Relaxed structures from a DFT study of the reaction Cu(acac)2* → Cu(acac)* + acac* on Al-terminated θ-CuAl2(001) precovered with 5.5 C2H5 per nm²

They can include metastable forms and reference structures, such as a clean host or a free molecule. Learned potentials proposed many of the starting structures, and made any amorphous part.

A slab (Al80C20Cu30H50), relaxed in rev-vdW-DF2 with the first 60 atoms held:
180
Lattice="13.5152 0 0 0 13.5152 0 0 0 27.5" pbc="T T F"
Al 2.275 0.068 6
Al 5.474 0.428 6
Al 13.447 2.275 6
Al 3.131 2.635 6
Al 7.681 2.771 6
Al 10.88 3.131 6
Al 5.338 4.978 6
Al 8.537 5.338 6
Al 13.087 5.474 6
Al 2.771 5.834 6
Al 10.744 7.681 6
Al 0.428 8.041 6
Al 4.978 8.177 6
Al 8.177 8.537 6
Al 2.635 10.384 6
Al 5.834 10.744 6
Al 10.384 10.88 6
Al 0.068 11.24 6
Al 8.041 13.087 6
Al 11.24 13.447 6
Cu 0 0 7.218
Cu 9.461 1.352 7.218
Cu 5.406 2.703 7.218
Cu 1.352 4.055 7.218
Cu 10.812 5.406 7.218
Cu 6.758 6.758 7.218
Cu 2.703 8.109 7.218
Cu 12.164 9.461 7.218
Cu 8.109 10.812 7.218
Cu 4.055 12.164 7.218
Al 3.987 0.924 8.435
Al 7.186 1.284 8.435
Al 11.736 1.419 8.435
Al 1.419 1.779 8.435
Al 9.393 3.627 8.435
Al 12.591 3.987 8.435
Al 3.627 4.122 8.435
Al 6.826 4.482 8.435
Al 1.284 6.33 8.435
Al 4.482 6.69 8.435
Al 9.033 6.826 8.435
Al 12.232 7.186 8.435
Al 6.69 9.033 8.435
Al 9.889 9.393 8.435
Al 0.924 9.529 8.435
Al 4.122 9.889 8.435
Al 12.096 11.736 8.435
Al 1.779 12.096 8.435
Al 6.33 12.232 8.435
Al 9.529 12.591 8.435
Cu 0 0 9.653
Cu 9.461 1.352 9.653
Cu 5.406 2.703 9.653
Cu 1.352 4.055 9.653
Cu 10.812 5.406 9.653
Cu 6.758 6.758 9.653
Cu 2.703 8.109 9.653
Cu 12.164 9.461 9.653
Cu 8.109 10.812 9.653
Cu 4.055 12.164 9.653
Al 11.049 3.074 10.654
Al 11.216 13.367 10.746
Al 2.26 0.03 10.829
Al 3.121 2.64 10.839
Al 5.322 4.985 10.791
Al 13.134 5.505 10.785
Al 10.705 7.73 10.755
Al 0.428 8.028 10.768
Al 8.122 8.59 10.833
Al 2.688 10.355 10.83
Al 0.125 11.251 10.784
Al 5.482 0.379 10.861
Al 0.086 2.231 10.927
Al 7.656 2.808 10.865
Al 8.496 5.347 10.887
Al 2.746 5.813 10.869
Al 4.987 8.252 10.883
Al 10.341 10.839 10.871
Al 8.062 13.052 10.87
Al 5.853 10.784 11.049
Cu 9.447 1.322 12.082
Cu 5.37 2.707 12.141
Cu 10.842 5.484 12.096
Cu 6.764 6.822 12.147
Cu 2.665 8.065 12.107
Cu 12.129 9.476 12.097
Cu 1.402 4.045 12.186
Cu 4.008 12.123 12.209
Cu 0.054 13.503 12.177
Cu 8.141 10.865 12.252
Al 9.575 3.593 12.879
Al 0.882 9.725 12.948
Al 11.913 11.842 12.947
Al 3.665 0.999 12.966
Al 7.112 1.14 12.979
Al 11.712 1.463 12.972
Al 12.567 3.989 13.014
Al 4.417 6.463 12.968
Al 9.232 7.118 12.953
Al 12.484 7.173 12.983
Al 6.502 4.58 13.339
Al 1.509 6.214 13.529
Al 7.32 8.897 13.516
Al 3.477 10.033 13.527
Al 6.288 12.161 13.521
Al 9.3 12.78 13.545
Al 1.06 1.906 13.614
Al 3.562 3.837 13.565
Al 10.116 9.737 13.604
Al 1.831 12.417 13.664
H 8.382 3.618 14.855
C 7.656 4.452 15.014
H 8.263 5.377 14.959
H 2.905 8.254 15.034
H 4.644 8.362 15.047
C 3.73 8.957 15.226
H 4.771 13.033 15.215
H 4.83 11.308 15.425
C 5.478 12.197 15.369
H 5.331 2.024 15.515
C 7.044 9.083 15.486
H 12.698 9.696 15.502
C 9.384 13.129 15.533
H 9.722 1.775 15.579
C 0.568 2.139 15.565
C 3.749 3.547 15.56
C 1.523 6.187 15.556
C 10.511 9.759 15.59
C 1.384 12.278 15.646
H 12.402 0.712 15.691
H 8.016 1.318 15.71
H 3.704 1.377 15.742
H 6.144 9.683 15.66
H 1.139 11.203 15.725
H 0.411 12.794 15.723
H 11.929 2.417 15.81
H 0.709 3.21 15.79
H 1.155 5.183 15.832
H 7.885 9.716 15.813
H 12.036 11.315 15.772
H 10.415 12.877 15.838
H 4.373 4.391 15.901
H 2.557 6.244 15.934
H 13.103 7.146 15.926
H 10.358 8.713 15.917
C 9.039 1.024 16.009
C 4.361 2.222 16.004
H 2.772 3.691 16.043
H 6.206 7.118 15.965
H 0.953 8.272 15.964
C 11.892 10.248 16.013
H 8.737 12.389 16.029
H 1.365 1.617 16.116
C 12.715 1.696 16.087
H 9.737 10.354 16.1
C 0.646 7.246 16.227
H 7.953 7.24 16.231
C 7.005 7.797 16.306
C 7.111 4.285 16.438
H 6.672 3.293 16.592
H 6.34 5.032 16.672
C 3.654 9.388 16.689
C 6.199 12.399 16.699
H 6.756 13.346 16.723
H 3.252 12.185 16.791
C 2.27 12.669 16.829
H 2.448 0.235 16.885
H 2.714 9.915 16.907
H 6.907 11.586 16.921
H 4.48 10.046 16.996
H 9.095 1.123 17.108
H 4.525 2.17 17.096
H 12.063 10.142 17.099
H 12.699 1.61 17.188
H 7.919 4.407 17.179
H 0.68 7.174 17.328
H 3.69 8.503 17.348
H 6.827 7.997 17.378
H 5.478 12.434 17.535
H 1.797 12.376 17.783
